Relaxed structures: I4/mcm CuAl2(110) on Pm-3m YB6(110)

5 cells of CuAl2(110) on 4 of YB6(110), with [1-10] along [001]; the film is strained by −3.5% and −3.5% in the plane and +2.8% along its normal. The learned potential PET-MAD placed the film on the substrate, for up to three pairs of terminations. DFT then relaxed up to 6 Å on each side of the interface, with the rest of the substrate held and the rest of the film rigid, and the same atoms of each slab alone.

The interface (60 Al, 96 B, 30 Cu and 16 Y atoms), relaxed in r2SCAN+rVV10:
202
Lattice="-8.1717 0 0 -4.0859 -11.5566 0 0 0 38.4" pbc="T T F"
B -8.945 -8.671 7.619
B -7.421 -8.672 7.616
B -4.859 -8.671 7.619
B -3.335 -8.672 7.616
B -8.945 -2.893 7.619
B -7.421 -2.894 7.616
B -4.859 -2.893 7.619
B -3.335 -2.894 7.616
Y -8.186 -11.545 7.878
Y -4.1 -11.545 7.878
Y -8.186 -5.767 7.878
Y -4.1 -5.767 7.878
B -10.226 -9.584 8.158
B -6.14 -9.584 8.158
B -10.226 -7.758 8.16
B -6.14 -7.758 8.16
B -6.14 -3.805 8.158
B -2.054 -3.805 8.158
B -6.14 -1.98 8.16
B -2.054 -1.98 8.16
B -10.223 -10.668 9.419
B -6.137 -10.668 9.419
B -10.224 -6.671 9.418
B -6.138 -6.671 9.418
B -6.137 -4.89 9.419
B -2.051 -4.89 9.419
B -6.138 -0.892 9.418
B -2.052 -0.892 9.418
Y -8.144 -8.679 10.249
Y -4.058 -8.679 10.249
Y -8.144 -2.901 10.249
Y -4.058 -2.901 10.249
B -8.996 -5.779 10.333
B -7.363 -5.779 10.333
B -4.91 -5.779 10.333
B -3.277 -5.779 10.333
B -7.363 -0.001 10.333
B -4.91 -0.001 10.333
B -3.277 -0.001 10.333
B -0.824 -0.001 10.333
B -10.22 -10.681 11.166
B -6.135 -10.681 11.166
B -10.219 -6.655 11.166
B -6.133 -6.655 11.166
B -6.135 -4.903 11.166
B -2.049 -4.903 11.166
B -6.133 -0.877 11.166
B -2.048 -0.877 11.166
B -10.215 -9.538 12.313
B -6.129 -9.538 12.313
B -10.215 -7.797 12.313
B -6.129 -7.797 12.313
B -6.129 -3.76 12.313
B -2.043 -3.76 12.313
B -6.129 -2.019 12.313
B -2.043 -2.019 12.313
Y -8.157 -5.783 13.123
Y -4.087 -5.764 13.128
Y -8.165 -0.006 13.122
Y -4.099 -0.023 13.13
B -8.982 -8.67 13.176
B -7.352 -8.67 13.182
B -4.896 -8.669 13.177
B -3.267 -8.666 13.183
B -8.995 -2.89 13.193
B -7.362 -2.886 13.188
B -4.907 -2.89 13.18
B -3.28 -2.886 13.17
B -10.209 -9.532 14.051
B -6.12 -9.533 14.06
B -10.203 -7.804 14.057
B -6.123 -7.805 14.051
B -6.135 -3.758 14.056
B -2.074 -3.759 14.053
B -6.131 -2.02 14.059
B -2.071 -2.018 14.056
B -10.212 -10.685 15.198
B -6.125 -10.68 15.221
B -10.211 -6.655 15.213
B -6.132 -6.65 15.195
B -6.132 -4.933 15.189
B -2.082 -4.929 15.193
B -2.073 -0.851 15.202
B -6.123 -0.847 15.194
B -11.442 -11.55 16.081
B -8.992 -11.547 16.099
B -7.355 -11.519 16.116
Y -8.169 -8.704 16.143
Y -4.083 -8.634 16.139
B -8.996 -5.758 16.074
B -7.363 -5.782 16.077
B -4.912 -5.791 16.093
B -3.276 -5.818 16.103
Y -8.363 -2.903 16.109
B -0.816 -0.019 16.082
Y -4.216 -2.877 16.218
B -2.062 -4.894 16.945
B -10.217 -10.662 16.967
B -6.071 -10.695 17
B -6.14 -6.671 16.959
B -10.168 -6.637 16.992
B -6.158 -4.926 16.952
B -6.154 -0.85 16.959
B -2.049 -0.885 16.959
B -6.166 -3.681 18.015
B -6.166 -2.099 18.022
B -5.837 -9.511 18.142
B -10.19 -9.423 18.07
B -6.113 -7.904 18.066
B -9.923 -7.814 18.135
B -2.213 -3.69 18.063
B -2.19 -2.091 18.082
Al -3.803 -9.777 19.276
Al -7.888 -7.522 19.278
Al -3.659 -5.022 19.256
Al -3.637 -0.717 19.258
Al -7.798 -2.865 19.373
Cu -9.789 -10.96 19.81
Cu -5.714 -6.332 19.811
Cu -5.779 -10.936 20.019
Cu -9.867 -6.356 20.005
Cu -9.905 -8.674 20.107
Cu -5.815 -8.62 20.107
Cu -5.717 -4.037 20.105
Cu -5.709 -1.699 20.102
Cu -1.649 -4.028 20.151
Cu -1.635 -1.702 20.164
Al -7.775 -5.231 20.827
Al -7.756 -0.503 20.835
Al -7.836 -9.864 20.896
Al -3.756 -7.424 20.887
Al -3.712 -2.867 21.083
Al -10.592 -9.816 22.225
Al -5.053 -9.781 22.24
Al -9.145 -7.519 22.236
Al -6.513 -7.497 22.228
Al -5.071 -5.192 22.23
Al -2.407 -5.195 22.243
Al -6.477 -2.867 22.25
Al -5.066 -0.561 22.237
Al -2.411 -0.546 22.246
Al -9.115 -2.876 22.283
Al -7.822 -5.176 23.546
Al -7.816 -0.576 23.549
Al -7.829 -9.798 23.573
Al -3.746 -7.511 23.571
Al -3.743 -2.879 23.695
Cu -9.866 -10.968 24.423
Cu -5.776 -10.968 24.408
Cu -9.873 -8.658 24.442
Cu -5.787 -8.653 24.448
Cu -9.87 -6.346 24.414
Cu -5.786 -6.341 24.415
Cu -1.687 -4.038 24.445
Cu -5.796 -4.035 24.454
Cu -5.791 -1.718 24.451
Cu -1.685 -1.72 24.45
Al -3.74 -9.811 25.299
Al -7.826 -7.5 25.299
Al -3.74 -5.188 25.299
Al -7.826 -2.877 25.299
Al -3.74 -0.566 25.299
Al -9.14 -9.814 26.618
Al -6.509 -9.814 26.616
Al -10.595 -7.503 26.616
Al -5.054 -7.502 26.618
Al -9.14 -5.191 26.618
Al -6.509 -5.191 26.616
Al -5.054 -2.88 26.618
Al -2.423 -2.88 26.616
Al -6.509 -0.569 26.616
Al -0.968 -0.568 26.618
Al -3.745 -9.82 27.996
Al -7.831 -7.508 27.996
Al -3.745 -5.197 27.996
Al -7.831 -2.886 27.996
Al -3.745 -0.575 27.996
Cu -9.872 -10.972 28.762
Cu -5.79 -10.973 28.765
Cu -9.876 -8.661 28.765
Cu -5.786 -8.66 28.762
Cu -5.79 -6.35 28.765
Cu -9.872 -6.349 28.762
Cu -5.786 -4.038 28.762
Cu -1.704 -4.039 28.765
Cu -5.79 -1.727 28.765
Cu -1.7 -1.726 28.762
Al -7.831 -9.816 29.77
Al -3.745 -7.505 29.77
Al -7.831 -5.194 29.77
Al -3.745 -2.882 29.77
Al -7.831 -0.571 29.77
Al -10.57 -9.82 30.964
Al -5.091 -9.817 30.96
Al -9.177 -7.506 30.96
Al -6.485 -7.509 30.964
Al -5.091 -5.195 30.96
Al -2.399 -5.197 30.964
Al -9.177 -2.883 30.96
Al -6.485 -2.886 30.964
Al -5.091 -0.572 30.96
Al -2.399 -0.575 30.964

The strained slab of I4/mcm CuAl2(110) alone (60 Al and 30 Cu atoms), relaxed in r2SCAN+rVV10:
90
Lattice="-8.1717 0 0 -4.0859 -11.5566 0 0 0 25.6" pbc="T T F"
Al -3.762 -9.816 6.973
Al -7.848 -7.504 6.973
Al -3.762 -5.193 6.973
Al -7.848 -2.882 6.973
Al -3.762 -0.57 6.973
Cu -9.891 -10.971 7.606
Cu -5.805 -10.971 7.609
Cu -9.891 -8.66 7.609
Cu -5.805 -8.66 7.606
Cu -9.891 -6.348 7.606
Cu -5.805 -6.348 7.608
Cu -5.805 -4.037 7.606
Cu -1.719 -4.037 7.609
Cu -5.805 -1.726 7.609
Cu -1.719 -1.726 7.606
Al -7.848 -9.816 8.424
Al -3.762 -7.504 8.424
Al -7.848 -5.193 8.424
Al -3.762 -2.881 8.424
Al -7.848 -0.57 8.424
Al -10.611 -9.812 9.774
Al -5.084 -9.818 9.774
Al -9.17 -7.506 9.774
Al -6.525 -7.5 9.774
Al -5.084 -5.195 9.774
Al -2.439 -5.189 9.774
Al -9.17 -2.884 9.774
Al -6.525 -2.877 9.774
Al -5.084 -0.572 9.774
Al -2.439 -0.566 9.774
Al -7.848 -9.814 11.111
Al -3.762 -7.502 11.111
Al -7.848 -5.191 11.111
Al -3.762 -2.88 11.111
Al -7.848 -0.568 11.111
Cu -9.891 -10.969 11.97
Cu -5.804 -10.969 11.957
Cu -9.89 -8.658 11.957
Cu -5.805 -8.658 11.97
Cu -9.891 -6.346 11.97
Cu -5.804 -6.347 11.957
Cu -5.805 -4.035 11.97
Cu -1.719 -4.035 11.957
Cu -5.804 -1.724 11.957
Cu -1.72 -1.724 11.97
Al -3.762 -9.812 12.824
Al -7.848 -7.501 12.824
Al -3.762 -5.19 12.824
Al -7.848 -2.878 12.824
Al -3.762 -0.567 12.824
Al -9.162 -9.815 14.143
Al -6.531 -9.816 14.141
Al -10.617 -7.504 14.141
Al -5.076 -7.504 14.143
Al -9.162 -5.192 14.143
Al -6.531 -5.193 14.141
Al -5.076 -2.881 14.143
Al -2.445 -2.882 14.141
Al -6.531 -0.57 14.141
Al -0.99 -0.57 14.143
Al -3.767 -9.821 15.521
Al -7.853 -7.51 15.521
Al -3.767 -5.199 15.521
Al -7.853 -2.887 15.521
Al -3.767 -0.576 15.521
Cu -9.894 -10.973 16.287
Cu -5.812 -10.974 16.289
Cu -9.898 -8.663 16.289
Cu -5.808 -8.662 16.287
Cu -9.894 -6.35 16.287
Cu -5.812 -6.351 16.289
Cu -5.808 -4.039 16.287
Cu -1.726 -4.04 16.289
Cu -5.812 -1.729 16.289
Cu -1.722 -1.728 16.287
Al -7.852 -9.818 17.295
Al -3.767 -7.506 17.295
Al -7.853 -5.195 17.295
Al -3.767 -2.884 17.295
Al -7.853 -0.572 17.295
Al -10.592 -9.821 18.489
Al -5.113 -9.819 18.485
Al -9.199 -7.508 18.485
Al -6.506 -7.51 18.489
Al -5.113 -5.196 18.485
Al -2.42 -5.199 18.489
Al -6.506 -2.888 18.489
Al -1.027 -2.885 18.485
Al -5.113 -0.574 18.485
Al -2.421 -0.576 18.489

The interface (60 Al, 96 B, 30 Cu and 16 Y atoms), relaxed in r2SCAN+rVV10:
202
Lattice="-8.1717 0 0 -4.0859 -11.5566 0 0 0 38.4" pbc="T T F"
B -10.216 -9.4 7.404
B -6.13 -9.4 7.404
B -10.222 -7.934 7.399
B -6.136 -7.934 7.399
B -6.13 -3.621 7.404
B -2.044 -3.621 7.404
B -6.136 -2.156 7.399
B -2.05 -2.156 7.399
B -10.215 -10.712 8.287
B -6.129 -10.712 8.287
B -10.217 -6.623 8.284
B -6.131 -6.623 8.284
B -6.129 -4.934 8.287
B -2.043 -4.934 8.287
B -6.131 -0.844 8.284
B -2.046 -0.844 8.284
Y -8.182 -8.655 8.996
Y -4.096 -8.655 8.996
Y -8.182 -2.877 8.996
Y -4.096 -2.877 8.996
B -8.99 -5.779 9.2
B -7.354 -5.78 9.201
B -4.904 -5.779 9.2
B -3.269 -5.78 9.201
B -7.354 -0.002 9.201
B -4.904 -0.001 9.2
B -3.269 -0.002 9.201
B -0.818 -0.001 9.2
B -10.215 -10.697 10.068
B -6.13 -10.697 10.068
B -10.214 -6.64 10.069
B -6.128 -6.64 10.069
B -6.13 -4.919 10.068
B -2.044 -4.919 10.068
B -6.128 -0.862 10.069
B -2.042 -0.862 10.069
B -10.214 -9.535 11.206
B -6.128 -9.535 11.206
B -10.214 -7.8 11.209
B -6.129 -7.8 11.209
B -6.128 -3.757 11.206
B -2.043 -3.757 11.206
B -6.129 -2.022 11.209
B -2.043 -2.022 11.209
Y -8.169 -11.536 11.884
Y -4.083 -11.536 11.884
Y -8.169 -5.758 11.884
Y -4.083 -5.758 11.884
B -8.987 -8.667 12.075
B -7.357 -8.667 12.073
B -4.901 -8.667 12.075
B -3.271 -8.667 12.073
B -8.987 -2.889 12.075
B -7.357 -2.889 12.073
B -4.901 -2.889 12.075
B -3.271 -2.889 12.073
B -10.214 -9.532 12.932
B -6.129 -9.521 12.94
B -6.129 -2.036 12.941
B -2.043 -2.026 12.932
B -10.214 -7.795 12.957
B -6.128 -7.789 12.953
B -6.129 -3.767 12.953
B -2.044 -3.761 12.957
B -10.216 -10.706 14.042
B -2.041 -0.851 14.042
B -6.131 -10.688 14.06
B -10.211 -6.645 14.13
B -6.127 -6.642 14.127
B -6.13 -4.914 14.128
B -2.046 -4.91 14.131
B -6.127 -0.87 14.061
B -11.44 -11.555 14.915
B -8.99 -11.555 14.916
B -3.267 -0.001 14.916
B -0.818 0 14.915
B -8.991 -5.775 15.012
B -7.351 -5.777 15.015
B -4.905 -5.779 15.015
B -3.266 -5.78 15.013
Y -8.153 -8.664 15.181
Y -4.065 -8.648 15.154
Y -8.184 -2.909 15.174
Y -4.103 -2.896 15.199
B -6.128 -10.674 15.797
B -10.214 -10.649 15.777
B -6.13 -0.881 15.797
B -2.043 -0.906 15.777
B -10.211 -6.673 15.899
B -6.129 -6.687 15.893
B -6.127 -4.87 15.895
B -2.046 -4.884 15.902
B -10.213 -9.588 17.04
B -2.043 -1.967 17.04
B -6.125 -9.626 17.09
B -6.133 -1.929 17.09
B -10.208 -7.798 17.155
B -6.126 -7.795 17.162
B -6.13 -3.759 17.163
B -2.049 -3.756 17.157
Y -8.171 -11.55 17.474
Y -4.085 -11.547 17.471
Y -8.168 -5.766 17.6
Y -4.087 -5.823 17.601
B -8.938 -8.774 17.759
B -3.311 -8.78 17.756
B -7.375 -8.729 17.781
B -4.873 -8.71 17.772
B -8.946 -2.773 17.762
B -7.383 -2.846 17.779
B -4.882 -2.821 17.787
B -3.318 -2.777 17.764
Al -6.129 -10.311 19.363
Al -10.211 -7.877 19.43
Al -2.046 -3.674 19.431
Al -6.128 -1.239 19.361
Cu -8.202 -9.196 19.832
Cu -4.05 -9.199 19.832
Cu -4.055 -2.351 19.833
Cu -8.208 -2.349 19.834
Al -6.128 -5.774 19.926
Cu -8.172 -11.552 20.315
Cu -4.085 -11.552 20.317
Cu -8.164 -6.929 20.434
Cu -4.094 -6.932 20.437
Cu -8.161 -4.616 20.434
Cu -4.092 -4.62 20.431
Al -10.212 -10.303 20.871
Al -2.045 -1.244 20.872
Al -6.128 -8.231 21.041
Al -6.128 -3.317 21.041
Al -2.042 -5.774 21.11
Al -7.46 -10.412 22.373
Al -4.796 -10.402 22.375
Al -8.891 -8.112 22.435
Al -3.355 -8.112 22.431
Al -8.901 -3.436 22.429
Al -3.365 -3.437 22.434
Al -7.46 -1.147 22.375
Al -4.796 -1.137 22.373
Al -7.449 -5.774 22.533
Al -4.807 -5.774 22.533
Al -10.207 -10.398 23.672
Al -6.125 -8.111 23.732
Al -6.13 -3.438 23.732
Al -2.048 -1.151 23.672
Al -2.042 -5.774 23.813
Cu -8.17 -11.553 24.606
Cu -4.085 -11.553 24.602
Cu -8.172 -9.254 24.583
Cu -4.076 -9.255 24.578
Cu -8.168 -6.939 24.631
Cu -4.084 -6.938 24.633
Cu -8.171 -4.611 24.632
Cu -4.087 -4.61 24.631
Cu -8.178 -2.295 24.577
Cu -4.083 -2.295 24.583
Al -6.128 -10.397 25.461
Al -10.213 -8.085 25.461
Al -6.128 -5.774 25.461
Al -2.042 -3.463 25.461
Al -6.128 -1.151 25.461
Al -11.527 -10.399 26.781
Al -8.896 -10.4 26.779
Al -7.441 -8.088 26.781
Al -4.81 -8.089 26.779
Al -8.896 -5.777 26.779
Al -3.355 -5.777 26.781
Al -7.441 -3.466 26.781
Al -4.81 -3.466 26.779
Al -3.355 -1.154 26.781
Al -0.725 -1.155 26.779
Al -6.132 -10.406 28.159
Al -10.218 -8.094 28.159
Al -6.132 -5.783 28.159
Al -2.046 -3.472 28.159
Al -6.132 -1.16 28.159
Cu -8.174 -9.246 28.925
Cu -4.091 -9.247 28.927
Cu -8.177 -6.936 28.927
Cu -4.088 -6.935 28.925
Cu -8.173 -4.623 28.925
Cu -4.091 -4.624 28.927
Cu -8.177 -2.313 28.927
Cu -4.088 -2.312 28.925
Cu -4.091 -0.002 28.927
Cu -0.002 -0.001 28.925
Al -10.218 -10.402 29.932
Al -6.132 -8.091 29.932
Al -2.046 -5.779 29.932
Al -6.132 -3.468 29.932
Al -2.046 -1.157 29.932
Al -7.478 -10.403 31.123
Al -4.786 -10.406 31.127
Al -8.872 -8.095 31.127
Al -3.393 -8.092 31.123
Al -7.479 -5.78 31.123
Al -4.786 -5.783 31.127
Al -8.872 -3.472 31.127
Al -3.393 -3.469 31.123
Al -7.479 -1.158 31.123
Al -4.786 -1.161 31.127

The interface (60 Al, 96 B, 30 Cu and 16 Y atoms), relaxed in r2SCAN+rVV10:
202
Lattice="-8.1717 0 0 -4.0859 -11.5566 0 0 0 36" pbc="T T F"
B -8.945 -8.671 6.53
B -7.421 -8.672 6.527
B -4.859 -8.671 6.53
B -3.335 -8.672 6.527
B -8.945 -2.893 6.53
B -7.421 -2.894 6.527
B -4.859 -2.893 6.53
B -3.335 -2.894 6.527
Y -8.186 -11.545 6.789
Y -4.1 -11.545 6.789
Y -8.186 -5.767 6.789
Y -4.1 -5.767 6.789
B -10.226 -9.584 7.069
B -6.14 -9.584 7.069
B -10.226 -7.758 7.071
B -6.14 -7.758 7.071
B -6.14 -3.805 7.069
B -2.054 -3.805 7.069
B -6.14 -1.98 7.071
B -2.054 -1.98 7.071
B -10.223 -10.668 8.33
B -6.137 -10.668 8.33
B -10.224 -6.671 8.329
B -6.138 -6.671 8.329
B -6.137 -4.89 8.33
B -2.051 -4.89 8.33
B -6.138 -0.892 8.329
B -2.052 -0.892 8.329
Y -8.144 -8.679 9.159
Y -4.058 -8.679 9.159
B -8.996 -5.779 9.243
B -7.363 -5.779 9.244
B -4.91 -5.779 9.243
B -3.277 -5.779 9.244
Y -8.144 -2.901 9.159
Y -4.058 -2.901 9.159
B -7.363 -0.001 9.244
B -4.91 -0.001 9.243
B -3.277 -0.001 9.244
B -0.824 -0.001 9.243
B -10.22 -10.681 10.077
B -6.135 -10.681 10.077
B -10.219 -6.655 10.077
B -6.133 -6.655 10.077
B -6.135 -4.903 10.077
B -2.049 -4.903 10.077
B -6.133 -0.877 10.077
B -2.048 -0.877 10.077
B -10.215 -9.538 11.224
B -6.129 -9.538 11.224
B -10.215 -7.797 11.224
B -6.129 -7.797 11.224
B -6.129 -3.76 11.224
B -2.043 -3.76 11.224
B -6.129 -2.019 11.224
B -2.043 -2.019 11.224
Y -4.122 -11.547 12.017
Y -8.172 -5.768 12.032
Y -4.102 -5.809 12.01
Y -4.053 -0.006 12.018
B -8.991 -8.674 12.101
B -7.355 -8.662 12.101
B -4.899 -8.643 12.079
B -3.274 -8.648 12.079
B -8.984 -2.919 12.091
B -7.355 -2.905 12.094
B -4.901 -2.885 12.097
B -3.267 -2.889 12.105
B -2.012 -2.026 12.946
B -10.255 -9.524 12.958
B -6.094 -9.505 12.958
B -10.22 -7.798 12.966
B -6.124 -7.785 12.984
B -6.117 -3.766 12.97
B -2.052 -3.767 13.002
B -6.149 -2.026 12.962
B -1.99 -0.822 14.024
B -10.259 -10.674 14.108
B -6.074 -10.677 14.066
B -6.109 -4.917 14.141
B -6.153 -0.864 14.106
B -10.215 -6.669 14.151
B -6.131 -6.639 14.174
B -2.067 -4.938 14.184
B -7.347 -11.546 14.844
B -8.969 -11.528 14.852
B -4.897 -11.553 15.027
Y -8.106 -8.61 15
B -8.989 -5.789 15.037
B -7.357 -5.747 15.034
B -4.908 -5.807 15.089
B -3.27 -5.839 15.088
Y -4.115 -2.927 15.071
B -7.337 -0.019 15.057
Y -8.229 -2.95 15.23
Y -4.055 -8.813 15.591
B -2.107 -0.89 15.749
B -6.198 -10.701 15.809
B -5.996 -0.851 15.842
B -10.125 -10.692 15.85
B -10.176 -6.773 15.911
B -6.13 -4.815 15.899
B -6.176 -6.622 15.967
B -2.041 -4.986 15.977
B -2.18 -2.169 16.737
B -6.365 -9.516 16.932
B -2.092 -3.757 17.134
B -6.084 -3.51 17.059
B -5.671 -1.862 17.117
B -10.018 -9.714 17.214
B -10.071 -7.996 17.171
B -6.312 -7.84 17.151
Al -11.82 -11.253 18.109
Al -9.172 -11.525 18.172
Al -8.001 -9.064 18.158
Al -7.653 -4.427 18.245
Al -3.682 -2.245 18.186
Al -3.525 -6.885 18.267
Al -8.948 -6.634 18.341
Al -4.859 -4.683 18.346
Al -0.828 -2.082 18.312
Al -4.998 -9.06 18.471
Al -6.331 -11.327 19.321
Al -6.308 -6.846 19.299
Al -2.192 -4.463 19.326
Al -6.292 -2.174 19.29
Al -10.427 -9.109 19.439
Cu -4.226 -3.312 20.35
Cu -8.341 -10.252 20.365
Cu -8.324 -7.953 20.395
Cu -8.287 -5.608 20.446
Cu -8.297 -3.283 20.379
Cu -8.346 -0.975 20.382
Cu -4.217 -0.996 20.35
Cu -4.252 -10.255 20.476
Cu -4.237 -7.938 20.477
Cu -4.214 -5.644 20.478
Al -10.362 -11.423 21.176
Al -6.303 -9.09 21.226
Al -10.334 -6.807 21.204
Al -6.255 -4.426 21.194
Al -2.195 -2.173 21.195
Al -4.951 -2.145 22.545
Al -7.603 -11.396 22.552
Al -4.974 -11.397 22.598
Al -9.046 -9.094 22.568
Al -3.503 -9.091 22.596
Al -7.601 -6.786 22.581
Al -4.968 -6.773 22.614
Al -9.038 -4.454 22.579
Al -3.504 -4.444 22.579
Al -7.589 -2.139 22.567
Al -10.357 -11.39 23.912
Al -6.271 -9.079 23.912
Al -10.357 -6.768 23.912
Al -6.271 -4.456 23.912
Al -2.185 -2.145 23.912
Cu -8.315 -10.233 24.749
Cu -4.228 -10.233 24.748
Cu -8.314 -7.922 24.748
Cu -4.229 -7.922 24.749
Cu -8.315 -5.611 24.749
Cu -4.228 -5.61 24.748
Cu -8.314 -3.299 24.748
Cu -4.229 -3.3 24.749
Cu -8.315 -0.988 24.749
Cu -4.228 -0.988 24.748
Al -6.27 -11.389 25.571
Al -10.356 -9.077 25.571
Al -6.27 -6.766 25.571
Al -2.185 -4.455 25.571
Al -6.27 -2.143 25.571
Al -11.684 -11.393 26.907
Al -9.027 -11.393 26.906
Al -7.598 -9.082 26.907
Al -4.941 -9.082 26.906
Al -9.027 -6.771 26.906
Al -3.513 -6.771 26.907
Al -7.598 -4.46 26.907
Al -4.941 -4.459 26.906
Al -3.513 -2.148 26.907
Al -0.855 -2.148 26.906
Al -6.268 -11.398 28.264
Al -10.354 -9.087 28.264
Al -6.268 -6.775 28.264
Al -2.182 -4.464 28.264
Al -6.268 -2.153 28.264
Cu -8.311 -10.243 29.057
Cu -4.226 -10.243 29.059
Cu -8.312 -7.932 29.059
Cu -4.225 -7.932 29.057
Cu -8.311 -5.62 29.057
Cu -4.226 -5.62 29.059
Cu -8.312 -3.309 29.059
Cu -4.225 -3.309 29.057
Cu -8.311 -0.998 29.057
Cu -4.226 -0.998 29.059
Al -10.354 -11.399 29.621
Al -6.268 -9.088 29.621
Al -10.354 -6.776 29.621
Al -6.268 -4.465 29.621
Al -2.182 -2.154 29.621

The strained slab of I4/mcm CuAl2(110) alone (60 Al and 30 Cu atoms), relaxed in r2SCAN+rVV10:
90
Lattice="-8.1717 0 0 -4.0859 -11.5566 0 0 0 25.6" pbc="T T F"
Al -11.705 -11.403 7.07
Al -9.023 -11.41 7.07
Al -7.619 -9.092 7.07
Al -4.937 -9.099 7.07
Al -9.023 -6.787 7.07
Al -3.533 -6.78 7.07
Al -7.619 -4.469 7.07
Al -4.937 -4.476 7.069
Al -3.533 -2.158 7.07
Al -0.852 -2.165 7.069
Al -6.278 -11.406 8.216
Al -10.364 -9.095 8.216
Al -6.278 -6.784 8.216
Al -2.193 -4.472 8.216
Al -6.278 -2.161 8.216
Cu -8.322 -10.25 9.272
Cu -4.235 -10.25 9.278
Cu -8.321 -7.939 9.277
Cu -4.236 -7.939 9.272
Cu -8.322 -5.628 9.272
Cu -4.235 -5.628 9.278
Cu -8.321 -3.316 9.277
Cu -4.236 -3.316 9.272
Cu -8.322 -1.005 9.272
Cu -4.235 -1.005 9.277
Al -10.364 -11.406 10.035
Al -6.278 -9.095 10.035
Al -10.364 -6.784 10.035
Al -6.278 -4.472 10.035
Al -2.192 -2.161 10.035
Al -7.587 -11.405 11.439
Al -4.968 -11.404 11.439
Al -9.054 -9.093 11.439
Al -3.502 -9.094 11.439
Al -7.587 -6.782 11.439
Al -4.968 -6.782 11.439
Al -9.054 -4.47 11.439
Al -3.502 -4.471 11.439
Al -7.587 -2.16 11.439
Al -4.968 -2.159 11.439
Al -10.363 -11.404 12.779
Al -6.277 -9.093 12.779
Al -10.363 -6.782 12.779
Al -6.277 -4.47 12.779
Al -2.191 -2.159 12.779
Cu -8.322 -10.247 13.616
Cu -4.234 -10.247 13.615
Cu -8.32 -7.936 13.615
Cu -4.236 -7.936 13.616
Cu -8.322 -5.625 13.616
Cu -4.234 -5.624 13.615
Cu -8.32 -3.313 13.615
Cu -4.236 -3.313 13.616
Cu -8.322 -1.002 13.616
Cu -4.234 -1.002 13.615
Al -6.277 -11.402 14.438
Al -10.363 -9.091 14.438
Al -6.277 -6.78 14.438
Al -2.191 -4.468 14.438
Al -6.277 -2.157 14.438
Al -11.691 -11.407 15.774
Al -9.033 -11.407 15.773
Al -7.605 -9.096 15.774
Al -4.947 -9.096 15.773
Al -9.033 -6.785 15.773
Al -3.519 -6.785 15.774
Al -7.605 -4.473 15.774
Al -4.947 -4.473 15.773
Al -3.519 -2.162 15.774
Al -0.861 -2.162 15.773
Al -6.274 -11.412 17.131
Al -10.36 -9.101 17.131
Al -6.274 -6.789 17.131
Al -2.188 -4.478 17.131
Al -6.274 -2.167 17.131
Cu -8.317 -10.257 17.923
Cu -4.232 -10.257 17.926
Cu -8.318 -7.946 17.926
Cu -4.231 -7.946 17.923
Cu -8.317 -5.634 17.923
Cu -4.232 -5.634 17.926
Cu -8.318 -3.323 17.926
Cu -4.231 -3.323 17.923
Cu -8.317 -1.012 17.923
Cu -4.232 -1.012 17.926
Al -10.36 -11.413 18.488
Al -6.274 -9.101 18.488
Al -10.36 -6.79 18.488
Al -6.274 -4.479 18.488
Al -2.188 -2.168 18.488
